Relaxed structures from a DFT study of O2 on Te's site in free-standing monolayer 2H-MoTe2

They can include metastable forms and reference structures, such as a clean host or a free molecule. Learned potentials proposed many of the starting structures, and made any amorphous part.

A slab (Mo36O2Te71, charge -2, net moment 2 μB), relaxed in rev-vdW-DF2:
109
Lattice="21.2289 0 0 -10.6145 18.3848 0 0 0 20" pbc="T T F"
Te 0 1.95 7.954
Te 3.543 2.058 8.342
Te 17.686 2.057 8.338
Te -8.84 17.352 8.341
Te 8.841 17.351 8.339
Te 7.076 2.038 8.409
Te 10.614 2.035 8.423
Te 14.152 2.037 8.407
Te -1.876 5.104 8.367
Te 1.875 5.102 8.368
Te 5.345 5.108 8.393
Te 8.854 5.098 8.428
Te 12.375 5.098 8.427
Te 15.886 5.107 8.394
Te -3.544 8.181 8.4
Te 0 8.156 8.352
Te 3.544 8.177 8.403
Te 7.078 8.172 8.429
Te 10.615 8.166 8.427
Te 14.152 8.172 8.429
Te -5.309 11.236 8.413
Te -1.767 11.221 8.42
Te 1.768 11.221 8.419
Te 5.309 11.234 8.413
Te 8.842 11.231 8.423
Te 12.388 11.231 8.423
Te -7.072 14.296 8.392
Te -3.534 14.292 8.412
Te 0 14.288 8.403
Te 3.534 14.291 8.412
Te 7.072 14.295 8.391
Te 10.615 14.288 8.381
Te -5.295 17.356 8.373
Te -1.767 17.355 8.416
Te 1.766 17.354 8.415
Te 5.295 17.356 8.372
Mo -0.001 0.13 10.05
Mo 3.546 0.025 10.146
Mo 17.685 0.026 10.144
Mo -1.637 2.889 10.101
Mo 1.632 2.887 10.103
Mo 8.839 3.046 10.229
Mo 12.391 3.047 10.228
Mo 5.298 3.068 10.199
Mo 15.932 3.063 10.197
O -0.001 4.075 10.154
Mo 3.615 6.149 10.207
Mo 7.088 6.125 10.229
Mo 10.615 6.127 10.237
Mo 14.141 6.124 10.228
Mo 0 6.167 10.179
Mo 17.615 6.155 10.205
Mo -5.295 9.201 10.225
Mo -1.743 9.156 10.211
Mo 1.742 9.157 10.211
Mo 5.297 9.2 10.226
Mo 8.85 9.189 10.233
Mo 12.379 9.19 10.233
Mo 3.543 12.249 10.22
Mo -7.071 12.273 10.219
Mo -3.543 12.25 10.22
Mo 0.001 12.256 10.219
Mo 7.071 12.273 10.219
Mo 10.615 12.267 10.214
Mo -5.316 15.327 10.202
Mo -1.76 15.305 10.218
Mo 1.76 15.305 10.217
Mo 5.317 15.326 10.201
Mo 8.853 15.318 10.179
Mo 12.377 15.318 10.18
Mo -3.552 18.376 10.208
Mo 0 18.376 10.224
Mo 3.551 18.376 10.206
O -0.002 1.883 11.001
Te -8.912 17.45 11.921
Te 8.911 17.449 11.921
Te 3.436 2.043 11.966
Te 7.043 2.03 12.018
Te 10.615 2.029 12.033
Te 14.185 2.029 12.017
Te 17.793 2.041 11.966
Te 1.833 5.049 11.993
Te -1.835 5.052 11.992
Te 5.319 5.089 12.032
Te 8.846 5.093 12.038
Te 12.384 5.093 12.037
Te 15.912 5.086 12.028
Te 0 8.121 12.046
Te -3.528 8.16 12.031
Te 3.528 8.158 12.029
Te 7.07 8.171 12.033
Te 10.615 8.171 12.044
Te 14.16 8.171 12.032
Te -5.31 11.243 12.033
Te -1.766 11.212 12.014
Te 1.767 11.212 12.015
Te 5.31 11.242 12.033
Te 8.845 11.249 12.024
Te 12.384 11.249 12.024
Te -7.095 14.333 12.012
Te -3.549 14.303 12.015
Te 0 14.289 12.033
Te 3.55 14.303 12.014
Te 7.095 14.333 12.011
Te 10.614 14.328 12.002
Te -5.349 17.38 11.999
Te -1.782 17.357 12.018
Te 1.783 17.356 12.018
Te 5.35 17.38 11.996
